Relaxed surfaces of Ga3Ni3ZnSn (R-3m)

Miller indices refer to the conventional cell with roughly a = 4.1 Å, c = 50.5 Å. A slab's termination, or an adsorbate's site, needn't be the most stable one. Unless it was free, the lattice is the bulk crystal's, which may come from another functional.

A (0001) slab (6 Ga, 6 Ni, 2 Sn and 2 Zn atoms), relaxed in r2SCAN:
16
Lattice="4.0734 0 0 -2.0367 3.5277 0 0 0 28.9898" pbc="T T F"
Sn 0 0 7.126
Ni 2.037 1.176 8.054
Ga 0 2.352 8.958
Ga 2.037 1.176 10.417
Ni 0 2.352 11.396
Zn 0 0 12.102
Ni 2.037 1.176 12.8
Ga 0 2.352 13.793
Ga 2.037 1.176 15.197
Ni 0 2.352 16.19
Zn 0 0 16.888
Ni 2.037 1.176 17.594
Ga 0 2.352 18.573
Ga 2.037 1.176 20.031
Ni 0 2.352 20.936
Sn 0 0 21.864

A (0001) slab with H added as an adsorbate (18 Ga, 1 H, 18 Ni, 6 Sn and 6 Zn atoms), relaxed in r2SCAN with the first 24 atoms held:
49
Lattice="0 7.0553 0 -6.1101 3.5277 0 0 0 28.9898" pbc="T T F"
Sn 0 0 5.876
Sn -2.037 3.528 5.876
Sn -4.073 7.055 5.876
Ni -2.037 1.176 6.804
Ni -4.073 4.704 6.804
Ni 0 4.704 6.804
Ga -4.073 2.352 7.708
Ga 0 2.352 7.708
Ga -2.037 5.879 7.708
Ga -2.037 1.176 9.167
Ga -4.073 4.704 9.167
Ga 0 4.704 9.167
Ni -4.073 2.352 10.146
Ni 0 2.352 10.146
Ni -2.037 5.879 10.146
Zn 0 0 10.852
Zn -2.037 3.528 10.852
Zn -4.073 7.055 10.852
Ni -2.037 1.176 11.55
Ni -4.073 4.704 11.55
Ni 0 4.704 11.55
Ga -4.073 2.352 12.543
Ga 0 2.352 12.543
Ga -2.037 5.879 12.543
Ga -2.035 1.175 13.949
Ga -4.071 4.701 13.95
Ga -6.106 8.23 13.95
Ni -4.067 2.348 14.943
Ni -6.106 5.878 14.939
Ni -2.034 5.876 14.939
Zn -6.108 3.527 15.623
Zn -2.03 3.527 15.625
Zn -4.07 7.05 15.625
Ni -2.036 1.175 16.352
Ni -4.072 4.692 16.355
Ni -6.1 8.236 16.355
Ga -4.067 2.348 17.342
Ga -6.102 5.884 17.319
Ga -2.036 5.871 17.319
Ga -2.058 1.188 18.762
Ga -4.066 4.681 18.775
Ga -6.087 8.236 18.775
Ni -6.08 5.861 19.7
Ni -2.005 5.863 19.7
Ni -4.068 2.349 19.805
Sn -1.967 3.534 20.599
Sn -4.044 6.991 20.599
Sn -0.07 0.04 20.677
H -4.479 2.586 21.275

A (0001) slab with H added as an adsorbate (18 Ga, 1 H, 18 Ni, 6 Sn and 6 Zn atoms), relaxed in r2SCAN with the first 24 atoms held:
49
Lattice="0 7.0553 0 -6.1101 3.5277 0 0 0 28.9898" pbc="T T F"
Sn 0 0 5.876
Sn -2.037 3.528 5.876
Sn -4.073 7.055 5.876
Ni -2.037 1.176 6.804
Ni -4.073 4.704 6.804
Ni 0 4.704 6.804
Ga -4.073 2.352 7.708
Ga 0 2.352 7.708
Ga -2.037 5.879 7.708
Ga -2.037 1.176 9.167
Ga -4.073 4.704 9.167
Ga 0 4.704 9.167
Ni -4.073 2.352 10.146
Ni 0 2.352 10.146
Ni -2.037 5.879 10.146
Zn 0 0 10.852
Zn -2.037 3.528 10.852
Zn -4.073 7.055 10.852
Ni -2.037 1.176 11.55
Ni -4.073 4.704 11.55
Ni 0 4.704 11.55
Ga -4.073 2.352 12.543
Ga 0 2.352 12.543
Ga -2.037 5.879 12.543
Ga -2.033 1.174 13.951
Ga -4.077 4.702 13.951
Ga 0 4.707 13.951
Ni -4.068 2.349 14.936
Ni 0 2.358 14.936
Ni -2.042 5.877 14.936
Zn 0 0 15.596
Zn -2.037 3.528 15.634
Zn -4.073 7.055 15.634
Ni -2.035 1.175 16.366
Ni -4.075 4.703 16.366
Ni 0 4.706 16.366
Ga 0 2.335 17.309
Ga -4.088 2.36 17.309
Ga -2.023 5.888 17.309
Ga -2.036 1.176 18.826
Ga -4.074 4.703 18.826
Ga 0 4.704 18.826
Ni -4.073 2.351 19.665
Ni 0 2.353 19.665
Ni -2.038 5.879 19.665
Sn -2.037 3.528 20.649
Sn -4.073 7.055 20.649
Sn 0 0 20.682
H 0 0 22.42

A (0001) slab with CO added as an adsorbate (1 C, 18 Ga, 18 Ni, 1 O, 6 Sn and 6 Zn atoms), relaxed in r2SCAN with the first 24 atoms held:
50
Lattice="0 7.0553 0 -6.1101 3.5277 0 0 0 28.9898" pbc="T T F"
Sn 0 0 5.876
Sn -2.037 3.528 5.876
Sn -4.073 7.055 5.876
Ni -2.037 1.176 6.804
Ni -4.073 4.704 6.804
Ni 0 4.704 6.804
Ga -4.073 2.352 7.708
Ga 0 2.352 7.708
Ga -2.037 5.879 7.708
Ga -2.037 1.176 9.167
Ga -4.073 4.704 9.167
Ga 0 4.704 9.167
Ni -4.073 2.352 10.146
Ni 0 2.352 10.146
Ni -2.037 5.879 10.146
Zn 0 0 10.852
Zn -2.037 3.528 10.852
Zn -4.073 7.055 10.852
Ni -2.037 1.176 11.55
Ni -4.073 4.704 11.55
Ni 0 4.704 11.55
Ga -4.073 2.352 12.543
Ga 0 2.352 12.543
Ga -2.037 5.879 12.543
Ga -4.069 4.706 13.952
Ga -0.003 4.706 13.952
Ga -2.036 8.226 13.952
Ni -4.072 2.352 14.933
Ni -6.109 5.88 14.933
Ni -2.035 5.88 14.947
Zn -6.097 3.535 15.63
Zn -2.035 3.515 15.628
Zn -4.083 7.062 15.629
Ni -4.045 4.719 16.356
Ni -0.025 4.719 16.356
Ni -2.035 8.201 16.356
Ga -4.071 2.352 17.298
Ga -6.108 5.88 17.298
Ga -2.035 5.879 17.378
Ga -4.025 4.731 18.764
Ga -0.044 4.734 18.765
Ga -2.033 8.175 18.765
Ni -4.071 2.352 19.643
Ni -6.107 5.879 19.642
Ni -2.032 5.882 19.993
Sn -2.034 3.348 20.629
Sn -5.947 3.62 20.641
Sn -4.228 7.146 20.635
C -2.031 5.881 21.76
O -2.033 5.878 22.921

A (0001) slab with CO added as an adsorbate (1 C, 18 Ga, 18 Ni, 1 O, 6 Sn and 6 Zn atoms), relaxed in r2SCAN with the first 24 atoms held:
50
Lattice="0 7.0553 0 -6.1101 3.5277 0 0 0 28.9898" pbc="T T F"
Sn 0 0 5.876
Sn -2.037 3.528 5.876
Sn -4.073 7.055 5.876
Ni -2.037 1.176 6.804
Ni -4.073 4.704 6.804
Ni 0 4.704 6.804
Ga -4.073 2.352 7.708
Ga 0 2.352 7.708
Ga -2.037 5.879 7.708
Ga -2.037 1.176 9.167
Ga -4.073 4.704 9.167
Ga 0 4.704 9.167
Ni -4.073 2.352 10.146
Ni 0 2.352 10.146
Ni -2.037 5.879 10.146
Zn 0 0 10.852
Zn -2.037 3.528 10.852
Zn -4.073 7.055 10.852
Ni -2.037 1.176 11.55
Ni -4.073 4.704 11.55
Ni 0 4.704 11.55
Ga -4.073 2.352 12.543
Ga 0 2.352 12.543
Ga -2.037 5.879 12.543
Ga -2.037 1.176 13.945
Ga -4.073 4.703 13.945
Ga 0 4.703 13.945
Ni -4.073 2.351 14.943
Ni 0 2.351 14.943
Ni -2.037 5.879 14.943
Zn 0 -0.001 15.622
Zn -2.037 3.527 15.623
Zn -4.073 7.055 15.623
Ni -2.037 1.175 16.35
Ni -4.073 4.703 16.35
Ni 0 4.703 16.35
Ga 0 2.349 17.33
Ga -4.075 2.352 17.329
Ga -2.036 5.88 17.329
Ga -2.039 1.177 18.792
Ga -4.071 4.704 18.792
Ga 0 4.699 18.792
Ni -4.072 2.351 19.699
Ni 0 2.352 19.699
Ni -2.038 5.878 19.699
Sn -2.036 3.527 20.65
Sn -4.074 7.055 20.65
Sn 0 7.054 20.639
C 0 1.08 24.17
O 0 2.163 24.482
